Relaxed point defects in Ti4GeSi3 (P21/m)

Each is one defect in a periodic cell, named by the atoms that it adds and removes. Nearby atoms may have rearranged, and its site needn't be the most stable one. Unless it was free, the lattice is the bulk crystal's, which may come from another functional.

One interstitial N atom (Ge8NSi24Ti32), relaxed in r2SCAN with the lattice free:
65
Lattice="-5.0151 0.0075 -13.2294 10.0322 7.2744 13.2264 10.0451 -7.2982 13.2297" pbc="T T T"
Si -1.774 0.898 -6.349
Ti 0.661 -2.748 -5.473
Ti 0.657 0.894 -5.475
Si 0.794 -0.927 -3.631
Si 0.792 2.709 -3.639
Ti 1.877 -2.75 -2.107
Ti 1.864 0.898 -2.125
Si 1.684 -0.92 -0.349
Si 3.135 0.912 0.238
Si 3.175 -2.724 0.255
Si 3.261 4.516 0.283
N 4.276 -1.047 0.633
Ti 5.666 -6.4 1.111
Ti 5.629 -2.632 1.126
Ti 5.591 0.724 1.1
Ti 5.678 4.542 1.11
Ti 3.172 2.678 2.097
Ti 3.17 -0.937 2.243
Ge 5.792 -4.566 2.976
Ge 5.784 2.688 2.957
Ge 5.734 6.356 3.01
Ge 5.844 -0.934 3.143
Si 4.259 -2.76 3.647
Si 4.253 0.89 3.641
Ti 6.885 -6.395 4.523
Ti 6.909 -2.788 4.544
Ti 6.902 0.918 4.542
Ti 6.874 4.523 4.517
Ti 4.385 -0.932 5.491
Ti 4.384 2.712 5.453
Si 6.821 -4.582 6.335
Si 6.825 -0.935 6.338
Si 6.813 2.712 6.332
Si 6.808 6.35 6.32
Si 8.272 -2.761 6.887
Si 8.268 0.889 6.887
Si 8.262 4.529 6.877
Ti 10.704 -2.768 7.74
Ti 10.7 0.889 7.741
Ti 8.194 -4.594 8.683
Ti 8.191 -0.937 8.688
Ti 8.188 2.724 8.682
Ti 8.2 6.349 8.676
Si 10.847 -0.938 9.546
Si 10.834 2.714 9.593
Ge 9.287 -6.399 10.22
Ge 9.294 -2.782 10.165
Ge 9.287 0.91 10.162
Ge 9.282 4.528 10.22
Ti 11.88 -2.752 11.087
Ti 11.872 0.874 11.095
Ti 9.486 -0.937 11.946
Ti 9.388 -4.553 12.09
Ti 9.392 2.676 12.082
Ti 9.382 6.357 12.077
Si 11.8 -4.54 12.928
Si 11.952 -0.947 12.87
Si 11.795 2.662 12.942
Si 13.284 0.901 13.516
Ti 13.192 -0.944 15.321
Ti 13.213 2.738 15.32
Si 14.279 -2.783 16.83
Si 14.269 0.893 16.831
Ti 14.415 -0.945 18.681
Ti 14.423 2.696 18.684
